Relaxed point defects in SbMg2Cu3O6 (C2/m)

Each is one defect in a periodic cell, named by the atoms that it adds and removes. Nearby atoms may have rearranged, and its site needn't be the most stable one. Unless it was free, the lattice is the bulk crystal's, which may come from another functional.

Cu in place of one Sb atom (Cu25Mg16O48Sb7, charge -2), loosely relaxed in r2SCAN:
96
Lattice="-10.6973 0 0.026 -5.3486 9.2716 0.013 3.5928 0 -11.4737" pbc="T T T"
O -5.33 0 -10.403
O -0.06 0 -10.428
O -7.987 1.531 -10.396
O -2.61 1.489 -10.44
O -5.275 3.166 -10.419
O 0.061 3.151 -10.446
O -8.06 4.639 -10.426
O -2.711 4.634 -10.439
O -10.624 6.105 -10.406
O -5.288 6.121 -10.433
O -2.635 7.745 -10.412
O -7.959 7.782 -10.427
Cu -5.315 0.001 -8.615
Cu 0.02 0 -8.597
Cu -8.001 1.445 -8.608
Cu -2.673 1.446 -8.602
Cu -5.327 3.179 -8.586
Cu 0.032 3.182 -8.608
Cu -8.003 4.626 -8.589
Cu -2.654 4.646 -8.602
Cu -10.677 6.092 -8.573
Cu -5.32 6.091 -8.595
Cu -8.019 7.826 -8.589
Cu -2.65 7.831 -8.624
O -0.024 3.15 -6.756
O -2.596 4.639 -6.75
O -2.699 7.791 -6.756
O -5.266 0 -6.747
O 0.074 0 -6.749
O -8.048 1.482 -6.741
O -2.699 1.487 -6.749
O -5.371 3.15 -6.736
O -7.945 4.632 -6.736
O -10.72 6.122 -6.723
O -5.373 6.122 -6.743
O -8.047 7.785 -6.736
Sb -3.554 0 -5.726
Sb 1.797 0.001 -5.738
Mg -6.228 1.541 -5.727
Mg -0.878 1.542 -5.724
Mg -8.902 3.081 -5.712
Mg -3.552 3.091 -5.725
Sb -6.227 4.638 -5.719
Sb -0.879 4.635 -5.732
Mg -8.901 6.182 -5.712
Mg -3.553 6.191 -5.727
Mg -11.577 7.732 -5.715
Mg -6.227 7.73 -5.711
O -7.179 0 -4.699
O -1.84 0.001 -4.705
O -9.756 1.481 -4.681
O -4.407 1.487 -4.701
O -1.735 3.15 -4.712
O -7.082 3.15 -4.697
O -9.859 4.633 -4.688
O -4.51 4.64 -4.701
O -12.431 6.122 -4.684
O -7.084 6.122 -4.699
O -9.756 7.785 -4.688
O -4.407 7.791 -4.697
Cu -1.773 3.177 -2.862
Cu -1.79 0.001 -2.837
Cu -9.807 1.445 -2.814
Cu -4.435 1.443 -2.849
Cu -7.136 3.182 -2.844
Cu -9.8 4.623 -2.836
Cu -4.451 4.65 -2.849
Cu -12.487 6.092 -2.832
Cu -7.123 6.092 -2.85
Cu -9.784 7.828 -2.836
Cu -4.454 7.824 -2.829
Cu -12.472 9.27 -2.839
O -7.044 0 -1.02
O -1.774 0.001 -1.048
O -9.82 1.526 -1.025
O -4.495 1.489 -1.011
O -7.166 3.15 -1.006
O -1.83 3.167 -1.03
O -9.743 4.637 -0.998
O -4.394 4.633 -1.012
O -12.514 6.122 -0.993
O -7.179 6.105 -1.017
O -4.468 7.741 -1.041
O -9.844 7.783 -0.998
Sb -5.348 0.001 0.013
Cu -0.001 0 -0.001
Mg -8.105 1.496 0.018
Mg -2.593 1.496 0.005
Mg -10.697 2.992 0.026
Mg -5.349 3.089 0.011
Sb -8.023 4.635 0.018
Sb -2.674 4.638 0.005
Mg -10.698 6.182 0.024
Mg -5.348 6.28 0.012
Mg -13.454 7.775 0.031
Mg -7.942 7.776 0.017
